Relaxed surfaces of CsTe2Hf4Ti2Si10 (Amm2)

Miller indices refer to the conventional cell with roughly a = 7.2 Å, b = 3.6 Å, c = 53.8 Å. A slab's termination, or an adsorbate's site, needn't be the most stable one. Unless it was free, the lattice is the bulk crystal's, which may come from another functional.

A (001) slab (2 Cs, 8 Hf, 20 Si, 4 Te and 4 Ti atoms), relaxed in r2SCAN+rVV10 with the first 30 atoms held:
38
Lattice="3.6291 0 0 0 7.2461 0 0 0 42.7863" pbc="T T F"
Hf 0 0 12.387
Si 1.815 0 14.416
Si 0 1.812 14.418
Si 1.815 3.623 14.406
Si 0 5.434 14.418
Hf 1.815 1.812 16.535
Hf 1.815 5.434 16.535
Si 0 0 17.307
Si 0 3.623 17.306
Si 0 1.812 18.869
Si 0 5.435 18.869
Ti 1.815 0 19.426
Ti 1.815 3.623 19.427
Si 0 0 21.393
Si 1.815 1.812 21.394
Si 0 3.623 21.393
Si 1.815 5.434 21.394
Ti 0 1.811 23.356
Ti 0 5.435 23.356
Si 1.815 0 23.921
Si 1.815 3.623 23.922
Si 0 0 25.481
Si 0 3.623 25.482
Hf 1.815 1.81 26.256
Hf 1.815 5.436 26.256
Si 1.815 0 28.378
Si 0 1.811 28.379
Si 1.815 3.623 28.369
Si 0 5.435 28.379
Hf 0 3.623 30.403
Cs 0 0 8.209
Te 1.815 1.811 10.904
Te 1.815 5.435 10.904
Hf 0 3.623 12.358
Hf 0 0 30.433
Te 1.815 1.812 31.886
Te 1.815 5.434 31.886
Cs 0 3.623 34.581

A (211) slab (8 Cs, 32 Hf, 80 Si, 16 Te and 16 Ti atoms), relaxed in r2SCAN+rVV10 with the first 60 atoms held:
152
Lattice="10.2561 0 0 1.2841 26.9952 0 0 0 27.2883" pbc="T T F"
Cs 8.972 13.684 11.736
Te 1.279 16.401 11.865
Te 6.408 16.4 11.866
Hf 3.844 17.854 11.934
Hf 8.972 17.876 11.935
Hf 1.281 22.019 12.133
Hf 6.407 22.02 12.132
Si 3.844 22.789 12.169
Si 8.972 22.79 12.169
Si 1.28 26.873 12.363
Si 3.844 26.872 12.363
Si 6.408 26.873 12.363
Si 8.972 26.872 12.363
Si 2.56 3.961 12.557
Si 7.688 3.96 12.557
Hf 5.125 4.734 12.595
Hf 10.251 4.734 12.593
Hf 2.56 8.877 12.791
Hf 7.688 8.9 12.792
Te 5.123 10.354 12.861
Te 10.252 10.353 12.862
Cs 2.56 13.065 12.99
Si 2.56 19.832 13.312
Si 5.124 19.844 13.312
Si 7.688 19.842 13.312
Si 10.252 19.844 13.313
Si 5.124 24.29 13.524
Si 10.252 24.29 13.524
Ti 2.56 24.847 13.55
Ti 7.688 24.847 13.55
Ti 3.84 1.776 13.737
Ti 8.968 1.776 13.737
Si 1.276 2.342 13.764
Si 6.404 2.341 13.764
Si 1.276 6.784 13.975
Si 3.84 6.794 13.976
Si 6.404 6.793 13.975
Si 8.967 6.794 13.975
Cs 6.404 13.562 14.297
Te 3.84 16.279 14.427
Te 8.967 16.279 14.426
Hf 1.276 17.732 14.496
Hf 6.404 17.754 14.497
Hf 3.839 21.898 14.693
Hf 8.968 21.898 14.694
Si 1.276 22.668 14.73
Si 6.404 22.668 14.73
Si 6.404 26.75 14.924
Si 1.276 26.751 14.924
Si 3.84 26.751 14.924
Si 8.968 26.751 14.924
Si 5.12 3.838 15.118
Si 10.248 3.839 15.119
Hf 2.556 4.612 15.156
Hf 7.683 4.612 15.154
Hf 5.12 8.778 15.353
Hf 10.248 8.755 15.352
Te 2.555 10.232 15.422
Te 7.684 10.232 15.423
Cs 10.248 12.943 15.551
Cs 1.36 13.959 8.29
Si 10.053 20.002 8.283
Si 1.943 20.93 8.464
Te 3.837 16.975 8.801
Cs 5.91 13.677 8.981
Te 8.915 16.57 9.03
Hf 1.209 18.124 9.448
Si 6.435 23.001 9.466
Si 1.276 23.077 9.513
Si 5.154 6.201 9.622
Hf 6.417 18.013 9.589
Hf 9.021 22.129 9.627
Si 5.147 3.822 9.699
Hf 3.892 22.194 9.68
Si 10.261 4.06 9.836
Te 2.593 10.238 9.849
Te 7.681 10.158 9.83
Si 2.573 0.006 9.951
Si 7.695 0.007 9.953
Si 10.247 0.003 9.972
Si 6.434 26.987 9.972
Hf 2.593 4.81 10.157
Hf 7.661 4.823 10.151
Hf 5.13 8.843 10.371
Hf 10.27 8.977 10.428
Si 5.132 19.999 10.723
Si 2.651 24.499 10.741
Si 7.753 24.48 10.727
Si 2.572 20.002 10.79
Si 7.679 19.999 10.775
Si 10.215 19.991 10.801
Si 8.936 2.425 10.945
Si 3.771 2.4 11.024
Ti 5.188 24.955 11.027
Ti 10.301 24.955 11.022
Ti 1.241 1.922 11.212
Ti 6.376 1.93 11.219
Si 1.268 6.873 11.344
Si 8.99 6.882 11.339
Si 3.73 6.861 11.548
Si 6.517 6.881 11.558
Si 5.121 19.76 15.837
Si 7.674 19.759 15.83
Si 2.561 19.75 15.929
Si 10.249 19.75 15.877
Si 2.606 24.097 16.017
Si 7.745 24.079 16.032
Ti 5.128 24.68 16.031
Ti 10.257 24.696 16.027
Ti 1.274 1.71 16.21
Ti 6.392 1.689 16.203
Si 3.799 2.264 16.256
Si 8.907 2.31 16.282
Si 1.268 6.615 16.501
Si 6.396 6.633 16.53
Si 8.985 6.623 16.461
Si 3.826 6.623 16.574
Hf 3.9 17.703 16.982
Hf 8.895 17.718 16.985
Te 6.403 16.08 17.238
Hf 1.226 21.866 17.162
Hf 6.355 21.856 17.224
Te 1.26 16.508 17.464
Si 3.795 22.429 17.546
Si 1.281 26.649 17.497
Si 3.838 26.63 17.524
Si 6.407 26.617 17.493
Si 8.972 26.637 17.486
Si 8.909 22.331 17.616
Hf 5.182 4.425 17.676
Hf 10.323 4.356 17.672
Hf 2.499 8.558 17.835
Si 2.602 3.731 17.911
Hf 7.745 8.496 17.872
Si 7.747 4.001 18.071
Te 10.278 10.113 18.223
Cs 3.148 13.115 18.245
Te 5.108 9.793 18.341
Si 5.193 19.664 18.256
Si 7.736 19.759 18.251
Ti 2.544 24.581 18.424
Ti 7.697 24.582 18.428
Ti 3.875 1.573 18.614
Ti 8.95 1.608 18.623
Si 10.251 23.971 18.636
Si 5.121 24.109 18.636
Si 1.288 1.955 18.872
Si 6.429 2.145 18.858
Si 1.274 6.417 18.935
Si 9.027 6.39 18.881
Si 6.536 6.364 18.96
Cs 7.637 12.718 19.083

A (001) slab (4 Cs, 16 Hf, 40 Si, 8 Te and 8 Ti atoms), relaxed in r2SCAN+rVV10 with the first 62 atoms held:
76
Lattice="7.2461 0 0 0 7.2582 0 0 0 43.3448" pbc="T T F"
Hf 0 1.815 12.945
Hf 3.623 1.815 12.923
Hf 0 5.444 12.945
Hf 3.623 5.444 12.923
Si 0 0 14.974
Si 3.623 0 14.964
Si 1.812 1.815 14.976
Si 5.434 1.815 14.976
Si 0 3.629 14.974
Si 3.623 3.629 14.964
Si 1.812 5.444 14.976
Si 5.434 5.444 14.976
Hf 1.812 0 17.093
Hf 5.434 0 17.093
Hf 1.812 3.629 17.093
Hf 5.434 3.629 17.093
Si 0 1.815 17.865
Si 3.623 1.815 17.864
Si 0 5.444 17.865
Si 3.623 5.444 17.864
Si 1.812 1.815 19.427
Si 5.435 1.815 19.427
Si 1.812 5.444 19.427
Si 5.435 5.444 19.427
Ti 0 0 19.985
Ti 3.623 0 19.985
Ti 0 3.629 19.985
Ti 3.623 3.629 19.985
Si 1.812 0 21.952
Si 5.434 0 21.952
Si 0 1.815 21.951
Si 3.623 1.815 21.952
Si 1.812 3.629 21.952
Si 5.434 3.629 21.952
Si 0 5.444 21.951
Si 3.623 5.444 21.952
Ti 1.811 1.815 23.914
Ti 5.435 1.815 23.914
Ti 1.811 5.444 23.914
Ti 5.435 5.444 23.914
Si 0 0 24.479
Si 3.623 0 24.48
Si 0 3.629 24.479
Si 3.623 3.629 24.48
Si 0 1.815 26.039
Si 3.623 1.815 26.04
Si 0 5.444 26.039
Si 3.623 5.444 26.04
Hf 1.81 0 26.814
Hf 5.436 0 26.814
Hf 1.81 3.629 26.814
Hf 5.436 3.629 26.814
Si 0 0 28.937
Si 3.623 0 28.927
Si 1.811 1.815 28.938
Si 5.435 1.815 28.938
Si 0 3.629 28.937
Si 3.623 3.629 28.927
Si 1.811 5.444 28.938
Si 5.435 5.444 28.938
Hf 3.623 1.815 30.962
Hf 3.623 5.444 30.962
Cs 3.623 0.109 8.145
Cs 0 1.871 8.806
Cs 0 5.404 8.788
Te 1.808 0 11.466
Te 5.438 0 11.466
Te 1.821 3.629 11.468
Te 5.426 3.629 11.468
Hf 0 1.814 30.999
Hf 0 5.444 30.994
Te 1.812 3.634 32.431
Te 5.434 3.634 32.431
Te 1.812 7.254 32.431
Te 5.434 7.254 32.431
Cs 3.623 1.814 35.072

A (211) slab (8 Cs, 32 Hf, 80 Si, 16 Te and 16 Ti atoms), relaxed in r2SCAN+rVV10 with the first 56 atoms held:
152
Lattice="10.2561 0 0 1.2841 26.9952 0 0 0 26.6245" pbc="T T F"
Cs 7.696 13.309 11.378
Si 2.568 20.085 11.7
Si 5.133 20.087 11.701
Si 7.696 20.075 11.7
Si 10.26 20.087 11.7
Si 5.132 24.534 11.912
Si 10.26 24.534 11.912
Ti 2.568 25.09 11.938
Ti 7.696 25.091 11.938
Ti 3.848 2.02 12.125
Ti 8.976 2.02 12.125
Si 1.284 2.584 12.152
Si 6.412 2.585 12.152
Si 1.284 7.037 12.363
Si 3.848 7.038 12.363
Si 6.412 7.028 12.363
Si 8.977 7.038 12.364
Cs 1.284 13.806 12.685
Te 3.848 16.522 12.814
Te 8.977 16.522 12.815
Hf 1.284 17.998 12.885
Hf 6.412 17.976 12.884
Hf 3.849 22.141 13.082
Hf 8.976 22.141 13.081
Si 1.284 22.912 13.118
Si 6.412 22.911 13.118
Si 0 -0.002 13.312
Si 2.564 -0.001 13.312
Si 5.128 -0.001 13.312
Si 7.692 -0.001 13.312
Si 5.128 4.083 13.506
Si 10.256 4.082 13.506
Hf 2.563 4.856 13.542
Hf 7.693 4.856 13.544
Hf 5.128 8.999 13.74
Hf 10.256 9.022 13.741
Te 2.565 10.475 13.811
Te 7.691 10.475 13.81
Cs 5.128 13.187 13.939
Si 2.564 19.966 14.262
Si 5.128 19.954 14.261
Si 7.692 19.966 14.261
Si 10.256 19.963 14.261
Si 2.564 24.412 14.473
Si 7.692 24.412 14.473
Ti 5.128 24.969 14.499
Ti 10.256 24.969 14.499
Ti 1.28 1.898 14.686
Ti 6.408 1.898 14.686
Si 3.844 2.464 14.713
Si 8.972 2.462 14.713
Si 1.279 6.916 14.924
Si 3.844 6.906 14.924
Si 6.408 6.916 14.925
Si 8.972 6.915 14.925
Cs 8.972 13.684 15.246
Cs 10.085 13.38 7.817
Te 2.551 10.198 8.036
Te 7.694 10.256 8.111
Si 10.256 4.142 8.253
Si 5.146 4.215 8.26
Si 7.65 0.145 8.457
Si 5.084 0.186 8.45
Hf 2.561 4.967 8.575
Hf 7.681 5.001 8.574
Hf 10.258 9.124 8.807
Hf 5.126 9.157 8.818
Cs 4.087 13.863 8.935
Si 2.566 20.288 9.284
Si 5.125 20.344 9.28
Si 7.707 20.292 9.281
Si 10.258 20.343 9.28
Si 2.58 24.623 9.275
Si 7.671 24.738 9.296
Si 3.816 2.575 9.368
Si 8.923 2.578 9.365
Ti 5.132 25.205 9.521
Ti 10.268 25.222 9.53
Ti 6.377 2.11 9.627
Ti 1.255 2.24 9.695
Si 1.27 7.063 9.788
Si 3.861 7.067 9.782
Si 6.393 7.077 9.783
Si 8.989 7.065 9.792
Te 1.298 16.577 9.948
Te 6.431 16.67 10
Si 9.036 22.972 10.214
Hf 3.86 18.19 10.321
Hf 9.005 18.18 10.307
Si 3.909 22.924 10.257
Hf 1.339 22.356 10.542
Hf 6.48 22.364 10.52
Si 0.038 0.135 10.696
Si 2.544 0.132 10.677
Si 5.125 0.11 10.842
Si 7.707 0.11 10.847
Si 2.609 4.122 10.991
Si 7.727 4.101 10.966
Hf 5.137 4.913 10.988
Hf 10.255 4.918 11.002
Hf 2.559 9.118 11.136
Hf 7.688 9.108 11.138
Te 10.266 10.657 11.144
Te 5.095 10.674 11.164
Te 1.321 16.321 15.459
Te 6.409 16.339 15.48
Hf 3.858 17.873 15.484
Hf 8.985 17.893 15.491
Hf 1.294 22.083 15.638
Hf 6.41 22.077 15.623
Si 9.02 22.873 15.634
Si 3.881 22.893 15.66
Si 1.278 26.881 15.782
Si 3.862 26.881 15.776
Si 6.447 26.855 15.927
Si 8.955 26.858 15.947
Hf 5.18 4.64 16.082
Hf 10.32 4.631 16.103
Hf 2.588 8.808 16.306
Hf 7.7 8.815 16.316
Si 2.62 4.021 16.41
Si 7.75 4.072 16.368
Te 10.262 10.327 16.625
Te 5.138 10.419 16.678
Si 2.559 19.918 16.836
Si 5.151 19.928 16.832
Si 7.689 19.934 16.836
Si 10.283 19.929 16.849
Ti 7.667 24.752 16.931
Ti 2.532 24.883 16.998
Ti 3.854 1.771 17.093
Ti 8.973 1.787 17.103
Si 1.256 2.255 17.326
Si 6.421 2.373 17.349
Si 1.291 6.701 17.341
Si 3.844 6.653 17.344
Si 6.411 6.707 17.343
Si 8.967 6.657 17.346
Si 5.078 24.415 17.259
Si 10.228 24.419 17.259
Cs 2.343 13.137 17.686
Hf 1.297 17.839 17.806
Hf 6.43 17.87 17.817
Hf 3.84 21.991 18.052
Hf 8.976 22.028 18.051
Si 3.804 26.848 18.167
Si 11.494 26.805 18.174
Si 1.305 22.779 18.365
Si 6.413 22.851 18.373
Te 8.988 16.732 18.516
Te 3.875 16.801 18.584
Cs 6.608 13.607 18.817

A (017) slab (8 Cs, 32 Hf, 80 Si, 16 Te and 16 Ti atoms), relaxed in r2SCAN+rVV10 with the first 60 atoms held:
152
Lattice="7.2461 0 0 0 29.8066 0 0 0 29.7134" pbc="T T F"
Si 0 1.512 12.65
Si 3.623 1.513 12.651
Hf 3.623 18.545 12.651
Hf 0 18.565 12.66
Te 1.812 10.26 12.76
Te 5.434 10.26 12.76
Hf 1.812 23.091 12.786
Hf 5.434 23.091 12.786
Si 1.811 6.319 12.909
Si 5.435 6.319 12.909
Si 0 28.258 13.215
Si 3.623 28.259 13.215
Si 1.812 20.402 13.526
Si 5.434 20.402 13.526
Hf 1.81 3.625 13.645
Hf 5.436 3.625 13.645
Te 1.811 16.455 13.672
Te 5.435 16.455 13.672
Hf 3.623 8.15 13.771
Hf 0 8.171 13.781
Ti 0 25.707 14.018
Ti 3.623 25.707 14.018
Ti 1.811 0.228 14.051
Ti 5.435 0.228 14.051
Cs 0 13.222 14.155
Si 0 5.545 14.55
Si 3.623 5.536 14.546
Si 0 23.016 14.756
Si 3.623 23.015 14.756
Si 1.812 27.486 14.857
Si 5.434 27.486 14.857
Si 0 2.15 14.957
Si 3.623 2.151 14.957
Si 0 19.627 15.166
Si 3.623 19.618 15.162
Si 1.812 24.429 15.422
Si 5.435 24.429 15.422
Cs 3.623 11.943 15.558
Hf 0 17.018 15.943
Hf 3.623 16.998 15.934
Si 0 29.772 15.933
Si 3.623 29.773 15.934
Te 1.812 8.714 16.043
Te 5.434 8.714 16.043
Hf 1.812 21.544 16.069
Hf 5.434 21.544 16.069
Si 1.811 4.772 16.192
Si 5.435 4.772 16.192
Si 0 26.712 16.498
Si 3.623 26.713 16.498
Si 1.812 18.856 16.809
Si 5.434 18.856 16.809
Hf 1.81 2.078 16.929
Hf 5.436 2.078 16.929
Te 1.811 14.909 16.955
Te 5.435 14.909 16.955
Hf 0 6.624 17.064
Hf 3.623 6.603 17.054
Ti 0 24.16 17.301
Ti 3.623 24.16 17.301
Cs 3.623 8.852 6.669
Si 0 26.399 8.19
Si 3.623 26.399 8.189
Cs 0 14.726 8.539
Si 0 22.605 8.67
Si 3.623 22.607 8.668
Si 1.812 27.745 8.845
Si 5.435 27.745 8.845
Te 1.82 11.471 9.051
Te 5.427 11.471 9.051
Si 0 3.281 9.4
Si 3.623 3.284 9.403
Hf 1.811 24.704 9.462
Hf 5.435 24.704 9.462
Hf 0 20.129 9.585
Hf 3.623 20.131 9.578
Si 1.814 7.759 9.673
Si 5.432 7.759 9.673
Si 0 29.681 9.988
Si 3.623 29.681 9.99
Te 1.814 17.953 10.218
Te 5.432 17.953 10.218
Si 1.812 22.012 10.224
Si 5.434 22.012 10.224
Hf 1.812 5.136 10.412
Hf 5.434 5.136 10.412
Hf 0 9.738 10.472
Hf 3.623 9.732 10.508
Ti 1.813 1.799 10.808
Ti 5.433 1.799 10.808
Ti 0 27.197 10.841
Ti 3.623 27.197 10.841
Cs 3.623 14.149 11.13
Si 0 7.105 11.216
Si 3.623 7.097 11.221
Si 0 24.505 11.412
Si 3.623 24.504 11.41
Si 1.811 29.028 11.559
Si 5.435 29.028 11.559
Si 0 3.647 11.681
Si 3.623 3.649 11.684
Si 0 21.19 11.961
Si 3.623 21.182 11.96
Si 1.812 25.901 12.127
Si 5.434 25.901 12.127
Ti 1.811 28.515 17.334
Ti 5.435 28.515 17.334
Si 0 3.989 17.758
Si 3.623 3.981 17.757
Si 0 21.494 18.036
Si 3.623 21.491 18.04
Si 1.812 25.957 18.105
Si 5.435 25.957 18.105
Si 0 0.67 18.271
Si 3.623 0.671 18.27
Si 0 18.072 18.494
Si 3.623 18.067 18.502
Cs 0 11.031 18.582
Si 1.812 22.931 18.696
Si 5.434 22.931 18.696
Hf 0 15.435 19.207
Hf 3.623 15.43 19.245
Si 0 28.323 19.206
Si 3.623 28.323 19.206
Hf 1.807 20.021 19.272
Hf 5.439 20.021 19.272
Si 1.811 3.172 19.507
Si 5.435 3.172 19.507
Te 1.809 7.227 19.49
Te 5.437 7.227 19.49
Si 0 25.217 19.784
Si 3.623 25.217 19.784
Si 1.808 17.425 20.039
Si 5.438 17.425 20.039
Hf 0 5.052 20.144
Hf 3.623 5.054 20.137
Hf 1.812 0.498 20.258
Hf 5.434 0.498 20.258
Ti 0 22.741 20.414
Ti 3.623 22.745 20.414
Ti 1.811 27.029 20.492
Ti 5.435 27.029 20.492
Te 1.804 13.695 20.656
Te 5.442 13.695 20.656
Si 0 2.594 21.065
Si 3.623 2.597 21.065
Cs 3.623 10.45 21.187
Si 1.811 24.491 21.251
Si 5.435 24.491 21.251
Si 0 28.631 21.525
Si 3.623 28.631 21.525
Cs 0 16.343 23.029

A (104) slab (4 Cs, 16 Hf, 40 Si, 8 Te and 8 Ti atoms), relaxed in r2SCAN+rVV10 with the first 29 atoms held:
76
Lattice="3.6291 0 0 -1.8145 30.6125 0 0 0 29.8243" pbc="T T F"
Hf 1.815 6.853 12.611
Ti 1.815 29.742 12.649
Te 1.815 13.523 13.139
Si 1.815 9.578 13.204
Cs 1.815 17.268 13.184
Si 0 1.716 13.316
Si 0 24.461 13.431
Te 0 20.517 13.493
Si 0 4.797 13.717
Hf 0 27.187 14.021
Hf 1.815 22.657 14.401
Si 0 30.102 14.513
Si 0 7.031 14.573
Si 0 10.433 14.801
Si 1.815 2.573 14.912
Si 1.815 25.317 15.027
Si 1.815 28.727 15.252
Hf 0 13.099 15.424
Ti 1.815 5.164 15.576
Ti 0 0.845 15.841
Hf 1.815 8.569 15.804
Te 1.815 15.239 16.332
Si 1.815 11.301 16.391
Si 0 3.432 16.507
Cs 0 18.492 16.639
Si 0 26.184 16.618
Te 0 22.233 16.686
Si 0 6.512 16.908
Hf 0 28.904 17.215
Si 0 3.342 8.199
Si 0 7.101 8.441
Si 0 29.855 8.691
Hf 0 9.593 9.208
Ti 1.815 1.809 9.311
Hf 1.815 5.07 9.375
Ti 1.815 28.163 9.615
Te 1.815 11.786 9.769
Cs 0 15.069 9.776
Si 1.815 7.774 9.969
Si 0 0.044 10.12
Te 0 18.815 10.171
Si 0 22.812 10.263
Si 0 3.165 10.533
Hf 0 25.452 10.917
Hf 1.815 20.874 11.179
Si 0 5.371 11.346
Si 0 28.422 11.324
Si 0 8.705 11.667
Si 1.815 0.873 11.754
Si 1.815 23.547 11.78
Si 1.815 27.019 12.047
Hf 0 11.362 12.202
Ti 1.815 3.468 12.387
Hf 1.815 24.403 17.625
Si 1.815 1.142 17.715
Si 0 8.706 17.762
Si 0 12.204 18.043
Si 1.815 4.292 18.115
Si 1.815 27.058 18.157
Si 1.815 30.4 18.508
Hf 0 14.882 18.646
Ti 1.815 6.91 18.735
Ti 0 2.506 18.929
Hf 1.815 10.285 18.956
Si 0 5.03 19.647
Si 1.815 12.96 19.559
Te 1.815 16.943 19.661
Si 0 28.008 19.84
Cs 1.815 20.709 20.031
Si 0 8.479 20.058
Te 0 23.996 20.065
Hf 1.815 0.127 20.44
Hf 1.815 26.193 20.616
Si 1.815 3.182 20.892
Si 1.815 28.706 21.359
Si 0 1.878 21.627

A (115) slab (8 Cs, 32 Hf, 80 Si, 16 Te and 16 Ti atoms), relaxed in r2SCAN+rVV10 with the first 58 atoms held:
152
Lattice="8.1041 0 0 -4.0412 28.1586 0 0 0 29.2148" pbc="T T F"
Si 4.865 0.466 12.392
Si 2.443 25.974 12.442
Si -2.421 21.244 12.713
Si 5.677 7.614 12.848
Si 4.063 24.244 12.769
Hf -0.802 19.044 12.899
Hf 7.298 5.356 13.017
Si 0.813 2.886 13.12
Te 4.058 11.211 13.084
Cs -1.614 14.044 13.089
Si 2.432 0.233 13.169
Cs 2.438 14.579 13.25
Te 4.869 17.417 13.256
Hf 1.63 23.272 13.323
Hf 1.625 9.584 13.441
Ti 0.011 26.274 13.379
Si 3.25 21.008 13.489
Si 4.865 4.382 13.57
Si 3.244 7.39 13.628
Ti 6.485 2.112 13.735
Si 0 -0.002 13.946
Si -2.422 25.507 13.996
Si 0.818 20.777 14.267
Si -0.802 23.776 14.322
Si 0.813 7.155 14.405
Hf 2.438 18.598 14.459
Hf 2.431 4.889 14.569
Te -0.808 10.744 14.637
Si 4.052 2.42 14.674
Si 1.63 27.924 14.723
Te 0.006 16.95 14.81
Hf -3.233 22.804 14.877
Ti 3.25 25.807 14.933
Hf 4.865 9.094 14.988
Si -1.614 20.531 15.04
Si 0 3.913 15.123
Si 6.485 6.922 15.182
Ti 1.62 1.645 15.288
Si 0.818 25.039 15.549
Si -0.802 27.69 15.5
Si 4.058 20.309 15.821
Si 2.438 23.309 15.876
Si 4.052 6.679 15.956
Hf -2.427 18.109 16.006
Hf 5.673 4.421 16.124
Si 7.292 1.952 16.228
Te 2.433 10.276 16.191
Cs 4.865 13.11 16.196
Si -3.234 27.457 16.277
Cs 0.813 13.644 16.357
Te 3.244 16.483 16.363
Hf 0.005 22.337 16.43
Hf 0 8.649 16.548
Ti -1.614 25.339 16.487
Si 1.625 20.073 16.597
Si 3.239 3.447 16.678
Si 1.619 6.455 16.735
Ti 4.859 1.177 16.842
Te 2.164 12.311 7.849
Si 4.02 8.765 8.294
Si 7.243 4.448 8.467
Hf 5.625 6.628 8.537
Si 0.772 1.415 8.694
Si 3.198 5.581 8.741
Cs -0.085 15.173 8.857
Si 1.537 22.406 8.912
Hf 0.064 24.704 8.866
Ti -1.672 27.642 8.936
Si 1.633 8.658 8.994
Hf 0.12 10.856 8.957
Cs 3.977 15.524 9.099
Si 6.454 1.287 9.313
Ti 4.893 3.515 9.272
Si 3.964 26.935 9.312
Si -2.487 25.18 9.4
Si -0.847 22.273 9.621
Si -0.831 8.458 9.71
Te 5.704 12.111 9.65
Si 2.362 3.689 9.845
Hf 0.775 6.194 9.918
Te -1.756 18.441 9.924
Hf 0.683 20.108 9.892
Si 4.034 1.145 10.032
Hf 3.244 10.493 10.196
Hf 3.215 24.279 10.244
Si 4.851 21.962 10.395
Ti 1.608 27.135 10.389
Si 6.474 5.215 10.53
Si 4.849 8.297 10.523
Ti -0.027 3.012 10.653
Si 1.626 0.907 10.908
Si -0.832 26.334 10.889
Si 2.448 21.743 11.109
Si 2.418 8.068 11.276
Si 0.824 24.689 11.276
Te 1.682 17.829 11.405
Hf 4.074 19.567 11.382
Hf 4.029 5.792 11.466
Te 0.836 11.697 11.524
Si 7.276 0.654 11.614
Si 5.67 3.269 11.623
Hf 6.481 10.047 11.839
Hf -1.645 23.789 11.777
Ti -3.204 26.703 11.859
Si 1.636 4.755 11.959
Si 0.008 7.844 12.047
Si -0.02 21.518 11.954
Ti 3.235 2.592 12.233
Si 4.05 24.632 17.048
Si 2.449 27.249 17.05
Si -0.818 19.85 17.366
Si -2.403 22.967 17.424
Si -0.784 6.159 17.468
Hf 0.847 17.67 17.621
Si 2.426 1.508 17.734
Hf 0.851 3.885 17.683
Si 0.011 26.984 17.77
Te -1.641 15.984 17.905
Te 5.597 9.886 18.011
Hf 3.256 21.893 17.969
Ti 1.652 24.905 18.011
Hf 3.22 8.131 18.063
Si 4.875 19.635 18.146
Ti 0.025 0.764 18.307
Si 6.56 2.962 18.444
Si 4.848 5.919 18.426
Si -2.387 26.78 18.618
Si -0.77 24.163 18.828
Si 2.454 19.434 18.914
Si 2.422 5.739 19.037
Hf 4.022 3.365 19.123
Hf 4.108 17.192 19.148
Si 0.816 22.26 19.147
Si 3.232 26.649 19.335
Si 5.688 1.014 19.44
Hf 6.64 7.615 19.442
Hf -1.691 21.487 19.449
Ti -3.307 24.465 19.419
Te 0.931 9.303 19.497
Si -0.03 19.301 19.647
Ti 3.271 0.294 19.725
Si 0.014 5.489 19.681
Si 1.621 2.266 19.821
Te 1.626 15.707 19.875
Si 0.836 26.503 19.998
Si 2.414 23.568 20.168
Cs -0.743 12.62 20.373
Si -2.407 19.044 20.392
Cs 3.289 12.161 20.453
Hf -0.96 16.873 20.456
Si 4.192 22.247 20.602
Te 5.1 15.357 21.514
